Relaxed point defects in Li8TaNb7O24 (R3)

Each is one defect in a periodic cell, named by the atoms that it adds and removes. Nearby atoms may have rearranged, and its site needn't be the most stable one. Unless it was free, the lattice is the bulk crystal's, which may come from another functional.

Al in place of one Ta atom (AlLi16Nb14O48Ta, charge -2), loosely relaxed in r2SCAN:
80
Lattice="-5.1373 -8.8981 0 -10.2746 0 0 0 -5.9321 -9.249" pbc="T T T"
Li -12.778 -10.435 -9.24
Li -7.778 -10.403 -9.248
O -14.419 -13.228 -8.557
O -9.253 -13.129 -8.574
O -11.887 -12.118 -8.568
O -6.779 -12.009 -8.6
O -9.692 -10.346 -8.575
O -4.432 -10.321 -8.568
O -11.896 -8.767 -8.593
O -6.718 -8.795 -8.565
O -9.38 -7.595 -8.56
O -4.254 -7.578 -8.573
O -7.006 -5.921 -8.596
O -1.888 -5.873 -8.557
Nb -5.131 -11.86 -7.688
Nb -7.707 -7.417 -7.687
Nb -2.572 -7.41 -7.687
Al -10.276 -11.867 -7.624
Li -12.749 -13.279 -7.026
Li -7.81 -13.297 -7.017
Li -10.269 -9.01 -7.026
Li -5.14 -8.901 -6.969
O -8.756 -11.658 -6.344
O -11.212 -10.645 -6.346
O -6.032 -10.566 -6.263
O -3.253 -8.838 -6.264
O -11.233 -7.314 -6.279
O -6.13 -7.293 -6.266
O -8.598 -6.076 -6.275
O -5.72 -4.38 -6.342
O -0.717 -4.411 -6.28
O -13.857 -11.749 -6.237
O -8.388 -8.818 -6.236
O -3.442 -6.125 -6.231
Nb -12.823 -10.381 -5.392
Nb -7.723 -10.392 -5.391
Nb -10.278 -5.93 -5.399
Nb -5.145 -5.91 -5.393
Li -10.275 -11.864 -4.813
Li -5.116 -11.792 -4.655
Li -7.657 -7.463 -4.653
Li -2.639 -7.43 -4.65
O -9.293 -10.279 -3.963
O -11.92 -9.073 -3.987
O -9.575 -7.362 -3.956
O -11.858 -5.822 -3.953
O -6.731 -5.786 -3.983
O -9.382 -4.613 -3.962
O -4.249 -4.612 -3.968
O -7.002 -2.908 -3.969
O -1.891 -2.939 -3.986
O -14.389 -10.216 -3.916
O -6.792 -9.129 -3.919
O -4.512 -7.352 -3.918
Nb -10.259 -8.9 -3.068
Nb -2.58 -4.454 -3.068
Nb -7.707 -4.43 -3.069
Ta -5.138 -8.897 -2.949
Li -7.635 -10.36 -2.365
Li -12.896 -10.327 -2.367
Li -5.158 -6.008 -2.365
Li -10.277 -5.933 -2.381
O -11.161 -7.603 -1.671
O -8.387 -5.863 -1.676
O -11.275 -4.332 -1.672
O -6.102 -4.335 -1.656
O -3.469 -3.118 -1.656
O -5.841 -1.445 -1.654
O -8.724 -8.796 -1.628
O -13.836 -8.709 -1.62
O -6.09 -7.628 -1.615
O -3.257 -5.843 -1.624
O -8.567 -3.154 -1.627
O -0.63 -1.455 -1.615
Nb -5.139 -2.964 -0.759
Nb -7.835 -7.386 -0.668
Nb -12.762 -7.316 -0.67
Nb -10.232 -3.086 -0.671
Li -5.139 -8.898 -0.105
Li -10.258 -8.825 -0.006

Al in place of one Ta atom (AlLi16Nb14O48Ta), loosely relaxed in r2SCAN:
80
Lattice="-5.1373 -8.8981 0 -10.2746 0 0 0 -5.9321 -9.249" pbc="T T T"
Li -10.265 -14.747 -9.224
O -10.158 -10.699 -8.702
O -6.695 -12.037 -8.607
O -11.443 -11.562 -8.643
O -4.418 -10.274 -8.555
O -6.716 -8.779 -8.578
O -11.892 -8.738 -8.623
O -9.38 -7.701 -8.584
O -4.256 -7.564 -8.574
O -7.03 -5.842 -8.568
O -9.193 -13.209 -8.5
O -14.201 -13.101 -8.522
O -1.836 -5.884 -8.53
Nb -5.083 -11.804 -7.657
Nb -7.706 -7.418 -7.694
Nb -2.582 -7.411 -7.677
Al -10.162 -12.042 -7.388
Li -7.695 -13.356 -6.996
Li -10.345 -8.992 -6.975
Li -5.113 -8.888 -6.975
Li -7.747 -4.49 -6.867
O -8.697 -11.732 -6.331
O -6.015 -10.548 -6.27
O -8.417 -8.873 -6.316
O -3.22 -8.845 -6.263
O -11.255 -7.32 -6.267
O -6.145 -7.304 -6.273
O -8.616 -6.149 -6.264
O -5.816 -4.42 -6.34
O -0.653 -4.411 -6.299
O -13.821 -11.746 -6.203
O -11.133 -10.676 -6.187
O -3.465 -6.119 -6.237
Nb -12.794 -10.376 -5.352
Nb -7.719 -10.392 -5.413
Nb -10.302 -5.944 -5.374
Nb -5.151 -5.934 -5.383
Li -7.726 -7.415 -4.685
Li -2.617 -7.442 -4.687
Li -15.372 -11.809 -4.637
Li -10.319 -11.83 -4.628
O -9.269 -10.251 -3.957
O -6.828 -9.072 -3.992
O -11.893 -5.829 -3.991
O -6.738 -5.81 -3.972
O -4.287 -4.613 -3.965
O -1.906 -2.924 -4.004
O -14.423 -10.203 -3.906
O -11.927 -9.058 -3.947
O -9.585 -7.351 -3.935
O -4.486 -7.344 -3.937
O -9.389 -4.631 -3.948
O -7.055 -2.894 -3.873
Nb -10.255 -8.886 -3.052
Ta -5.213 -8.854 -3.051
Nb -7.726 -4.479 -3.053
Nb -2.591 -4.454 -3.109
Li -12.884 -10.433 -2.409
Li -7.734 -10.377 -2.406
Li -5.174 -5.976 -2.305
Li -10.269 -5.925 -2.273
O -11.288 -4.284 -1.768
O -13.826 -8.782 -1.652
O -3.471 -3.142 -1.661
O -5.847 -1.427 -1.651
O -0.695 -1.446 -1.696
O -8.706 -8.803 -1.62
O -6.038 -7.676 -1.598
O -11.136 -7.585 -1.608
O -8.35 -5.886 -1.626
O -3.218 -5.873 -1.614
O -6.114 -4.325 -1.621
O -8.614 -3.233 -1.533
Nb -12.847 -7.464 -0.798
Nb -10.35 -2.972 -0.784
Nb -5.13 -2.933 -0.762
Nb -7.821 -7.427 -0.627
Li -7.531 -4.484 -0.191
Li -5.172 -8.852 -0.062
Li -2.578 -4.408 -0.081

Al in place of one Ta atom (AlLi16Nb14O48Ta, charge +2), loosely relaxed in r2SCAN:
80
Lattice="-5.1373 -8.8981 0 -10.2746 0 0 0 -5.9321 -9.249" pbc="T T T"
Li -0.049 -5.904 -9.192
O -9.26 -13.297 -8.626
O -14.303 -13.189 -8.609
O -6.741 -12.057 -8.612
O -4.437 -10.293 -8.589
O -6.709 -8.763 -8.594
O -11.874 -8.7 -8.624
O -9.38 -7.653 -8.59
O -4.264 -7.561 -8.604
O -1.862 -5.862 -8.554
O -7.042 -5.795 -8.578
O -10.039 -10.607 -8.357
Nb -5.089 -11.845 -7.721
O -11.321 -11.005 -7.705
Nb -7.698 -7.406 -7.707
Nb -2.605 -7.388 -7.695
Al -9.874 -12.252 -7.393
Li -5.167 -8.886 -7.045
Li -10.252 -8.797 -6.969
Li -2.378 -4.527 -6.973
Li -7.68 -4.521 -6.83
O -8.586 -11.828 -6.3
O -13.719 -11.741 -6.34
O -5.994 -10.573 -6.275
O -11.209 -10.441 -6.347
O -8.373 -8.887 -6.339
O -3.311 -8.818 -6.283
O -11.291 -7.276 -6.269
O -6.129 -7.272 -6.3
O -8.599 -6.167 -6.26
O -3.452 -6.087 -6.253
O -5.744 -4.363 -6.312
O -0.585 -4.38 -6.276
Nb -7.682 -10.396 -5.421
Nb -10.278 -5.95 -5.367
Nb -5.128 -5.943 -5.377
Nb -13.098 -10.324 -5.253
Li -7.733 -7.406 -4.721
Li -2.567 -7.398 -4.72
Li -0.079 -3.035 -4.661
Li -5.188 -3.013 -4.584
O -11.926 -9.105 -4.057
O -14.541 -10.269 -3.977
O -9.307 -10.283 -4.017
O -6.855 -9.073 -4.006
O -9.589 -7.369 -3.954
O -4.474 -7.387 -3.974
O -11.859 -5.826 -3.959
O -6.736 -5.803 -3.993
O -4.266 -4.669 -3.909
O -9.404 -4.635 -3.938
O -7.09 -2.89 -3.932
O -1.913 -2.925 -3.949
Nb -10.263 -8.926 -3.109
Nb -7.724 -4.473 -3.075
Nb -2.573 -4.473 -3.071
Ta -5.28 -8.805 -3.031
Li -7.757 -10.427 -2.438
Li -10.288 -5.95 -2.32
Li -5.14 -5.91 -2.301
Li -7.705 -1.628 -2.331
O -13.843 -8.911 -1.773
O -8.692 -8.807 -1.699
O -0.717 -1.461 -1.731
O -5.847 -1.413 -1.673
O -6.021 -7.66 -1.639
O -11.186 -7.603 -1.627
O -8.364 -5.889 -1.635
O -3.203 -5.904 -1.561
O -11.305 -4.36 -1.6
O -6.133 -4.308 -1.648
O -3.467 -3.154 -1.645
O -8.637 -3.247 -1.531
Nb -12.928 -7.592 -0.878
Nb -10.359 -2.928 -0.781
Nb -5.138 -2.93 -0.778
Nb -7.82 -7.447 -0.702
Li -7.514 -4.475 -0.195
Li -10.309 -8.866 -0.073
Li -2.635 -4.31 -0.149

Al in place of one Ta atom (AlLi16Nb14O48Ta, charge +4), loosely relaxed in r2SCAN:
80
Lattice="-5.1373 -8.8981 0 -10.2746 0 0 0 -5.9321 -9.249" pbc="T T T"
Li -15.375 -14.743 -9.125
O -14.253 -13.162 -8.57
O -9.227 -13.243 -8.581
O -6.713 -12.052 -8.624
O -4.393 -10.29 -8.599
O -11.687 -8.774 -8.556
O -6.669 -8.773 -8.609
O -9.349 -7.671 -8.621
O -4.188 -7.589 -8.591
O -1.826 -5.885 -8.601
O -7.011 -5.833 -8.59
O -11.513 -11.871 -8.46
Nb -5.076 -11.814 -7.717
Nb -7.641 -7.421 -7.714
Nb -2.548 -7.375 -7.677
O -12.051 -10.924 -7.645
Al -10.004 -12.356 -7.295
Li -7.53 -13.358 -6.977
Li -5.087 -8.904 -7.037
Li -10.25 -8.682 -6.994
Li -7.71 -4.568 -6.877
O -11.109 -10.688 -6.684
O -8.65 -11.743 -6.377
O -8.398 -8.888 -6.365
O -13.67 -11.742 -6.315
O -5.97 -10.57 -6.28
O -3.167 -8.881 -6.3
O -6.104 -7.319 -6.297
O -8.577 -6.189 -6.274
O -3.438 -6.106 -6.298
O -0.553 -4.356 -6.28
O -11.268 -7.237 -6.249
O -5.818 -4.448 -6.234
Nb -7.675 -10.378 -5.447
Nb -10.225 -5.917 -5.356
Nb -5.103 -6.015 -5.349
Nb -13.095 -10.287 -5.077
Li -12.754 -7.367 -4.691
Li -7.726 -7.399 -4.73
Li -0.123 -3.035 -4.669
Li -5.122 -3.036 -4.389
O -9.291 -10.248 -4.032
O -11.907 -9.085 -4.027
O -6.832 -9.039 -4.038
O -4.396 -7.393 -3.998
O -6.702 -5.814 -3.966
O -9.359 -4.59 -3.961
O -7.025 -2.87 -3.95
O -1.925 -2.907 -3.985
O -14.554 -10.264 -3.945
O -9.553 -7.336 -3.945
O -11.794 -5.799 -3.939
O -4.215 -4.688 -3.931
Nb -10.203 -8.877 -3.078
Nb -7.691 -4.465 -3.078
Nb -2.541 -4.464 -3.082
Ta -5.311 -8.717 -3.008
Li -7.772 -10.4 -2.483
Li -10.273 -5.918 -2.307
Li -5.097 -5.838 -2.276
Li -7.65 -1.56 -2.177
O -0.77 -1.365 -1.779
O -13.864 -8.831 -1.737
O -8.667 -8.768 -1.688
O -6.024 -7.561 -1.664
O -6.101 -4.27 -1.671
O -3.422 -3.132 -1.666
O -5.785 -1.388 -1.659
O -11.159 -7.59 -1.626
O -3.18 -5.861 -1.584
O -8.356 -5.833 -1.618
O -11.231 -4.319 -1.567
O -8.608 -3.185 -1.562
Nb -12.89 -7.522 -0.853
Nb -10.329 -2.791 -0.875
Nb -5.092 -2.916 -0.78
Nb -7.822 -7.389 -0.678
Li -2.621 -4.282 -0.266
Li -7.462 -4.451 -0.208
Li -10.276 -8.873 -0.075

Al in place of one Ta atom (AlLi16Nb14O48Ta, charge -1, atomic moments summing to 0.8 μB), loosely relaxed in r2SCAN:
80
Lattice="-5.1373 -8.8981 0 -10.2746 0 0 0 -5.9321 -9.249" pbc="T T T"
Li -10.256 -14.766 -9.223
Li -12.794 -10.422 -9.209
O -9.234 -13.16 -8.551
O -11.811 -12.054 -8.573
O -6.755 -12.023 -8.604
O -9.732 -10.43 -8.578
O -4.426 -10.311 -8.561
O -11.886 -8.773 -8.597
O -6.719 -8.797 -8.563
O -9.377 -7.66 -8.558
O -4.252 -7.582 -8.569
O -7.021 -5.903 -8.592
O -1.872 -5.883 -8.552
O -14.34 -13.19 -8.531
Nb -5.125 -11.841 -7.674
Nb -7.697 -7.426 -7.674
Nb -2.569 -7.415 -7.684
Al -10.241 -11.919 -7.547
Li -12.808 -13.316 -6.962
Li -7.78 -13.323 -7.011
Li -10.292 -9.002 -7.008
Li -5.123 -8.897 -6.973
O -8.741 -11.676 -6.339
O -11.198 -10.651 -6.315
O -6.027 -10.56 -6.264
O -3.243 -8.839 -6.26
O -11.242 -7.317 -6.273
O -6.128 -7.292 -6.269
O -8.604 -6.095 -6.273
O -5.745 -4.385 -6.331
O -0.702 -4.411 -6.283
O -13.85 -11.746 -6.218
O -8.39 -8.831 -6.244
O -3.448 -6.125 -6.235
Nb -12.815 -10.38 -5.375
Nb -7.721 -10.4 -5.391
Nb -10.285 -5.933 -5.393
Nb -5.14 -5.909 -5.39
Li -10.29 -11.859 -4.772
Li -7.686 -7.451 -4.651
Li -2.619 -7.43 -4.659
Li -5.1 -11.803 -4.638
O -9.29 -10.275 -3.965
O -11.924 -9.073 -3.965
O -11.863 -5.82 -3.956
O -6.723 -5.796 -3.976
O -9.38 -4.626 -3.954
O -4.25 -4.612 -3.968
O -1.892 -2.933 -3.982
O -14.402 -10.21 -3.903
O -6.802 -9.112 -3.936
O -9.582 -7.364 -3.95
O -4.494 -7.348 -3.926
O -7.011 -2.91 -3.946
Nb -10.254 -8.905 -3.061
Nb -2.584 -4.455 -3.069
Nb -7.704 -4.445 -3.065
Ta -5.164 -8.865 -2.996
Li -12.89 -10.359 -2.38
Li -7.676 -10.364 -2.37
Li -10.264 -5.93 -2.388
Li -5.172 -5.993 -2.325
O -11.154 -7.583 -1.653
O -8.377 -5.872 -1.662
O -11.26 -4.329 -1.678
O -3.469 -3.129 -1.655
O -8.717 -8.8 -1.628
O -13.837 -8.734 -1.622
O -6.068 -7.647 -1.605
O -3.244 -5.862 -1.62
O -6.117 -4.333 -1.636
O -8.59 -3.164 -1.614
O -5.84 -1.439 -1.646
O -0.654 -1.446 -1.633
Nb -5.137 -2.958 -0.757
Nb -12.797 -7.384 -0.729
Nb -7.833 -7.402 -0.658
Nb -10.277 -3.008 -0.735
Li -5.144 -8.865 -0.088
Li -7.75 -4.48 -0.068

Al in place of one Ta atom (AlLi16Nb14O48Ta, charge +1, atomic moments summing to 0.9 μB), loosely relaxed in r2SCAN:
80
Lattice="-5.1373 -8.8981 0 -10.2746 0 0 0 -5.9321 -9.249" pbc="T T T"
Li -10.267 -14.739 -9.218
O -10.118 -10.748 -8.674
O -6.703 -12.029 -8.61
O -11.254 -11.492 -8.639
O -4.408 -10.284 -8.57
O -11.831 -8.769 -8.598
O -6.71 -8.781 -8.577
O -9.383 -7.672 -8.607
O -4.243 -7.575 -8.576
O -7.043 -5.84 -8.574
O -9.19 -13.193 -8.474
O -14.218 -13.126 -8.539
O -1.849 -5.89 -8.537
Nb -5.084 -11.801 -7.67
Nb -7.714 -7.424 -7.699
Nb -2.572 -7.417 -7.681
Al -10.084 -12.119 -7.248
Li -7.657 -13.381 -6.992
Li -5.111 -8.889 -6.989
Li -10.35 -8.922 -6.875
Li -7.757 -4.534 -6.86
O -8.654 -11.78 -6.267
O -6.009 -10.551 -6.275
O -8.431 -8.903 -6.345
O -3.204 -8.869 -6.28
O -11.27 -7.312 -6.25
O -6.146 -7.313 -6.276
O -8.617 -6.177 -6.256
O -5.836 -4.457 -6.336
O -0.644 -4.406 -6.298
O -13.806 -11.758 -6.231
O -11.123 -10.719 -6.24
O -3.469 -6.139 -6.247
Nb -12.788 -10.399 -5.365
Nb -7.698 -10.381 -5.4
Nb -5.147 -5.961 -5.372
Nb -10.302 -5.93 -5.374
Li -15.372 -11.821 -4.654
Li -7.747 -7.401 -4.692
Li -2.588 -7.442 -4.691
Li -5.17 -2.934 -4.531
O -11.924 -9.07 -3.964
O -6.841 -9.051 -4.021
O -11.879 -5.825 -3.969
O -6.742 -5.815 -3.963
O -9.392 -4.628 -3.951
O -4.276 -4.624 -3.959
O -1.895 -2.913 -3.983
O -14.442 -10.195 -3.949
O -9.271 -10.234 -3.947
O -9.595 -7.339 -3.92
O -4.47 -7.34 -3.94
O -7.059 -2.899 -3.879
Ta -5.223 -8.849 -3.081
Nb -2.589 -4.442 -3.104
Nb -10.261 -8.881 -3.045
Nb -7.729 -4.481 -3.05
Li -12.882 -10.447 -2.434
Li -7.782 -10.363 -2.419
Li -5.169 -5.955 -2.291
Li -10.292 -5.919 -2.342
O -13.873 -8.847 -1.688
O -11.29 -4.275 -1.715
O -3.476 -3.14 -1.66
O -0.758 -1.41 -1.736
O -8.729 -8.78 -1.604
O -6.053 -7.667 -1.619
O -11.168 -7.57 -1.578
O -8.384 -5.86 -1.6
O -3.206 -5.881 -1.593
O -6.124 -4.314 -1.626
O -5.859 -1.417 -1.648
O -8.639 -3.209 -1.546
Nb -12.918 -7.534 -0.831
Nb -10.365 -2.87 -0.827
Nb -5.142 -2.92 -0.767
Nb -7.82 -7.414 -0.635
Li -7.515 -4.465 -0.187
Li -2.602 -4.352 -0.182
Li -5.198 -8.816 -0.046

Al in place of one Ta atom (AlLi16Nb14O48Ta, charge +3, atomic moments summing to 0.9 μB), loosely relaxed in r2SCAN:
80
Lattice="-5.1373 -8.8981 0 -10.2746 0 0 0 -5.9321 -9.249" pbc="T T T"
Li -15.368 -14.724 -9.145
O -9.198 -13.266 -8.553
O -14.242 -13.155 -8.552
O -6.702 -12.05 -8.612
O -4.397 -10.286 -8.592
O -6.667 -8.772 -8.595
O -11.707 -8.735 -8.595
O -9.339 -7.668 -8.622
O -4.187 -7.583 -8.589
O -1.814 -5.88 -8.591
O -7.001 -5.842 -8.588
O -11.455 -11.959 -8.526
O -12.038 -10.998 -7.752
Nb -5.062 -11.808 -7.693
Nb -7.647 -7.414 -7.711
Nb -2.529 -7.388 -7.691
Al -10.009 -12.365 -7.295
Li -7.547 -13.366 -7.007
Li -5.09 -8.894 -7.043
Li -10.255 -8.7 -7.008
O -11.129 -10.71 -6.759
Li -7.73 -4.528 -6.819
O -8.668 -11.737 -6.364
O -8.408 -8.879 -6.354
O -5.995 -10.554 -6.281
O -3.173 -8.883 -6.301
O -6.106 -7.317 -6.285
O -8.586 -6.177 -6.272
O -3.438 -6.106 -6.29
O -0.606 -4.382 -6.281
O -13.793 -11.753 -6.217
O -11.267 -7.264 -6.249
O -5.818 -4.447 -6.215
Nb -7.688 -10.372 -5.439
Nb -5.091 -6.015 -5.351
Nb -10.246 -5.912 -5.366
Nb -13.119 -10.329 -5.12
Li -12.755 -7.396 -4.699
Li -7.73 -7.389 -4.727
Li -0.084 -3.026 -4.702
Li -5.121 -3.044 -4.42
O -9.283 -10.257 -4.012
O -11.899 -9.102 -4.033
O -6.831 -9.027 -4.032
O -4.389 -7.38 -3.982
O -6.701 -5.815 -3.953
O -9.358 -4.61 -3.953
O -7.02 -2.88 -3.955
O -1.908 -2.907 -3.988
O -14.543 -10.245 -3.923
O -9.555 -7.343 -3.946
O -11.803 -5.812 -3.935
O -4.21 -4.681 -3.92
Nb -10.226 -8.876 -3.089
Nb -7.69 -4.465 -3.071
Nb -2.527 -4.454 -3.08
Ta -5.299 -8.713 -3.011
Li -7.779 -10.384 -2.48
Li -10.263 -5.915 -2.323
Li -5.086 -5.835 -2.276
Li -7.659 -1.537 -2.215
O -0.77 -1.354 -1.777
O -13.862 -8.811 -1.713
O -8.665 -8.76 -1.679
O -6.013 -7.561 -1.652
O -6.098 -4.272 -1.661
O -3.427 -3.123 -1.666
O -5.793 -1.388 -1.653
O -11.153 -7.591 -1.631
O -3.17 -5.851 -1.57
O -8.357 -5.83 -1.598
O -11.227 -4.3 -1.588
O -8.602 -3.173 -1.571
Nb -10.327 -2.785 -0.881
Nb -12.873 -7.506 -0.833
Nb -5.096 -2.91 -0.771
Nb -7.812 -7.393 -0.669
Li -2.607 -4.238 -0.252
Li -7.451 -4.456 -0.2
Li -10.257 -8.878 -0.071
